Crystal record: Cs2LiAg3F6 (C2)

This crystal was modelled from CsNa2F3 (Immm; itself a constructed crystal) by replacing 25% of the Na by Li in an ordered pattern, then replacing Na by Ag.

How was it computed?
Structure relaxed by r2SCAN in our DFT code. Also run on that structure: the hybrid HSE06 (our DFT code). Relaxed separately: PBEsol (our DFT code).

Computing times, on virtual CPUs of a shared AMD EPYC server
Method | k-points | One run
r2SCAN (our DFT code) | 5×4×5 | 95 s on 1 CPU
PBEsol (our DFT code) | 5×4×5 | 53 s on 1 CPU
r2SCAN+D4 (our DFT code) | 5×4×5 | 49 s on 1 CPU
MS0 (VASP) | 5×4×5 | not given
HISS (our DFT code) | 3×3×3 | 70 s on 1 CPU
HSE06 (our DFT code) | 3×3×3 | 71 s on 1 CPU
HSE06+BSE (VASP) | 4×4×4 | not given
One run is the wall time to compute the 12-atom cell from scratch, at fixed geometry with those k-points, plus any analysis of its bands, orbitals and charges, which differs between methods. The time of a method with +BSE in its name includes its semilocal bands and screening, but not the run whose gap it borrows.

Where are the atoms?
data_Cs2LiAg3F6
_symmetry_space_group_name_H-M 'C2'
_symmetry_Int_Tables_number 5
_cell_length_a 6.036
_cell_length_b 11.63
_cell_length_c 6.096
_cell_angle_alpha 90
_cell_angle_beta 98.46
_cell_angle_gamma 90
loop_
_atom_site_label
_atom_site_fract_x
_atom_site_fract_y
_atom_site_fract_z
F1 0 0.9791 0.5
F2 0 0.4946 0
F3 0.2858 0.2325 0.29
F4 0.2623 0.3005 0.7315
Li1 0 0.8142 0.5
Ag1 0 0.2925 0
Ag2 0 0.6891 0
Ag3 0 0.1778 0.5
Cs1 0 0.9898 0
Cs2 0 0.4968 0.5

What does the calculation predict?
Method | Band gap (eV) | Formation energy (eV/atom) | Volume per atom (Å³) | Mean static permittivity
r2SCAN | 1.88 | −2.040 | 17.64 | 11.6
HSE06 | 3.23 | n/a | n/a | n/a
PBEsol | 1.27 | −1.795 | 17.27 | n/a

In r2SCAN the gap is direct; the valence edge is mainly Ag d and F p. Local-orbital LDA in the program SIESTA disagrees on the volume per atom, giving 15.80 Å³. The hybrid HISS in our DFT code disagrees on the band gap, giving 4.09 eV. Excitons were added by the Bethe-Salpeter equation (HSE06+BSE, in VASP), on r2SCAN bands moved rigidly to the gap of HSE06. In tests, such excitons' binding energies lay 10 to 90% above those of published calculations. The ions are held still. In a polar crystal their screening weakens the real binding, at times severalfold if it is well under 1 eV. In HSE06+BSE, the lowest direct exciton's binding energy is 1.18 eV. The binding energy counts from the smallest direct gap, and that exciton is dark or weak.

What is known of its stability?
At 0 K, r2SCAN finds no imaginary vibration at the zone centre, though PBEsol finds it unstable against strain.